Relaxed crystal structures

InThTe (P4/nmm), relaxed in PBEsol:
{"group": "P4/nmm", "origin": 2, "cell": {"a": 4.332, "c": 9.087}, "sites": [["In", "2a", 0.75, 0.25, 0], ["Th", "2c", 0.25, 0.25, 0.2808], ["Te", "2c", 0.25, 0.25, 0.6372]]}

PbThTe (P4/nmm), relaxed in PBEsol:
{"group": "P4/nmm", "origin": 2, "cell": {"a": 4.37, "c": 9.317}, "sites": [["Pb", "2a", 0.75, 0.25, 0], ["Th", "2c", 0.25, 0.25, 0.2783], ["Te", "2c", 0.25, 0.25, 0.6291]]}

ThSnSe (P4/nmm), relaxed in PBEsol:
{"group": "P4/nmm", "origin": 2, "cell": {"a": 4.153, "c": 8.913}, "sites": [["Sn", "2a", 0.75, 0.25, 0], ["Th", "2c", 0.25, 0.25, 0.2916], ["Se", "2c", 0.25, 0.25, 0.6316]]}

PbThTe (I4/mmm), relaxed in PBEsol:
{"group": "I4/mmm", "cell": {"a": 4.379, "c": 18.494}, "sites": [["Pb", "4c", 0, 0.5, 0], ["Th", "4e", 0, 0, 0.1367], ["Te", "4e", 0, 0, 0.3128]]}

InThI (P4/nmm), relaxed in r2SCAN+rVV10:
{"group": "P4/nmm", "origin": 2, "cell": {"a": 4.367, "c": 9.563}, "sites": [["In", "2a", 0.75, 0.25, 0], ["Th", "2c", 0.25, 0.25, 0.2544], ["I", "2c", 0.25, 0.25, 0.6251]]}

PbThSe (P4/nmm), relaxed in PBEsol:
{"group": "P4/nmm", "origin": 2, "cell": {"a": 4.222, "c": 8.949}, "sites": [["Pb", "2a", 0.75, 0.25, 0], ["Th", "2c", 0.25, 0.25, 0.2984], ["Se", "2c", 0.25, 0.25, 0.6327]]}

ThGeSe (Imm2), relaxed in r2SCAN+rVV10:
{"group": "Imm2", "cell": {"a": 4.043, "b": 17.507, "c": 4.071}, "sites": [["Ge", "2a", 0, 0, 0.485], ["Ge", "2b", 0, 0.5, 0.543], ["Th", "4d", 0, 0.1326, -0.0064], ["Se", "4d", 0, 0.3116, -0.0056]]}
